Relaxed structures: Pm-3m FeCo(110) on Im-3m Fe(110)

1 cell of FeCo(110) on 2 of Fe(110), with [001] along [001]; the film is strained by +1.0% and +1.0% in the plane and −1.1% along its normal. The learned potential PET-MAD placed the film on the substrate, for up to three pairs of terminations. DFT then relaxed up to 6 Å on each side of the interface, with the rest of the substrate held and the rest of the film rigid, and the same atoms of each slab alone.

The strained slab of Pm-3m FeCo(110) alone (6 Co and 6 Fe atoms), relaxed in r2SCAN+rVV10:
12
Lattice="1.6483 2.3311 0 -3.2966 2.3311 0 0 0 23.04" pbc="T T F"
Fe 0.811 1.171 6.558
Co -0.013 3.502 6.659
Fe -0.838 2.338 8.528
Co 1.634 2.338 8.552
Fe 0.812 1.17 10.53
Co -0.012 3.501 10.536
Fe -0.836 2.336 12.509
Co 1.636 2.336 12.509
Fe 0.812 1.171 14.488
Co -0.012 3.502 14.488
Fe -0.836 2.336 16.467
Co 1.636 2.336 16.467
